Relaxed surfaces of TiZn2Ge (P4/mmm)

Miller indices refer to the conventional cell with roughly a = 3.8 Å, c = 4.1 Å. A slab's termination, or an adsorbate's site, needn't be the most stable one. Unless it was free, the lattice is the bulk crystal's, which may come from another functional.

A (111) slab with H added as an adsorbate (4 Ge, 1 H, 4 Ti and 8 Zn atoms), relaxed in RPBE with the first 8 atoms held:
17
Lattice="5.4935 0 0 2.7467 4.9733 0 0 0 21.5694" pbc="T T F"
Zn 1.37 0.817 5.815
Zn 4.123 0.817 5.815
Ge 2.747 3.317 5.907
Ti 5.493 3.287 6.253
Zn 4.112 4.398 8.334
Zn 6.875 4.398 8.334
Ti 2.747 1.9 8.444
Ge 5.493 1.856 8.384
Ti 5.493 0.437 10.649
Ge 2.746 0.466 10.667
Zn 4.102 2.91 10.719
Zn 6.881 2.91 10.719
Ti 5.491 3.992 12.821
Ge 2.745 3.935 13.125
Zn 1.272 1.537 13.204
Zn 4.221 1.536 13.207
H 2.747 0.654 13.881

A (111) slab with H added as an adsorbate (4 Ge, 1 H, 4 Ti and 8 Zn atoms), relaxed in RPBE with the first 8 atoms held:
17
Lattice="5.4935 0 0 2.7467 4.9733 0 0 0 21.5694" pbc="T T F"
Zn 1.37 0.817 5.815
Zn 4.123 0.817 5.815
Ge 2.747 3.317 5.907
Ti 5.493 3.287 6.253
Zn 4.112 4.398 8.334
Zn 6.875 4.398 8.334
Ti 2.747 1.9 8.444
Ge 5.493 1.856 8.384
Ge 2.746 0.426 10.618
Ti 5.493 0.447 10.625
Zn 4.096 2.9 10.767
Zn 6.89 2.9 10.766
Ti 5.494 4.046 12.856
Zn 1.46 1.507 13.229
Zn 4.037 1.506 13.23
Ge 2.748 4.059 13.173
H 5.496 2.42 13.912

A (111) slab with N added as an adsorbate (4 Ge, 1 N, 4 Ti and 8 Zn atoms), relaxed in RPBE with the first 8 atoms held:
17
Lattice="5.4935 0 0 2.7467 4.9733 0 0 0 21.5694" pbc="T T F"
Zn 1.37 0.817 5.815
Zn 4.123 0.817 5.815
Ge 2.747 3.317 5.907
Ti 5.493 3.287 6.253
Zn 4.112 4.398 8.334
Zn 6.875 4.398 8.334
Ti 2.747 1.9 8.444
Ge 5.493 1.856 8.384
Ti 5.5 0.474 10.636
Ge 2.756 0.541 10.678
Zn 4.157 2.933 10.793
Zn 6.856 2.931 10.8
Ge 2.766 4.056 12.893
Ti 5.514 4.341 13.037
Zn 1.272 1.946 13.817
Zn 4.272 1.942 13.817
N 2.77 0.743 14.18

A (111) slab with N added as an adsorbate (4 Ge, 1 N, 4 Ti and 8 Zn atoms), relaxed in RPBE with the first 8 atoms held:
17
Lattice="5.4935 0 0 2.7467 4.9733 0 0 0 21.5694" pbc="T T F"
Zn 1.37 0.817 5.815
Zn 4.123 0.817 5.815
Ge 2.747 3.317 5.907
Ti 5.493 3.287 6.253
Zn 4.112 4.398 8.334
Zn 6.875 4.398 8.334
Ti 2.747 1.9 8.444
Ge 5.493 1.856 8.384
Ti 5.493 0.468 10.621
Ge 2.747 0.466 10.684
Zn 4.127 2.897 10.784
Zn 6.86 2.897 10.784
Ge 2.747 3.918 12.937
Ti 5.493 3.689 13.106
Zn 1.512 1.206 13.763
Zn 3.981 1.206 13.763
N 5.493 2.329 14.265

A (111) slab (4 Ge, 4 Ti and 8 Zn atoms), relaxed in RPBE with the first 8 atoms held:
16
Lattice="5.4935 0 0 2.7467 4.9733 0 0 0 21.5694" pbc="T T F"
Zn 1.37 0.817 5.815
Zn 4.123 0.817 5.815
Ge 2.747 3.317 5.907
Ti 5.493 3.287 6.253
Zn 4.112 4.398 8.334
Zn 6.875 4.398 8.334
Ti 2.747 1.9 8.444
Ge 5.493 1.856 8.384
Ti 5.493 0.454 10.628
Ge 2.747 0.498 10.679
Zn 4.111 2.93 10.733
Zn 6.876 2.93 10.733
Ti 5.494 4.042 12.815
Zn 1.374 1.542 13.246
Zn 4.121 1.542 13.246
Ge 2.748 4.011 13.172
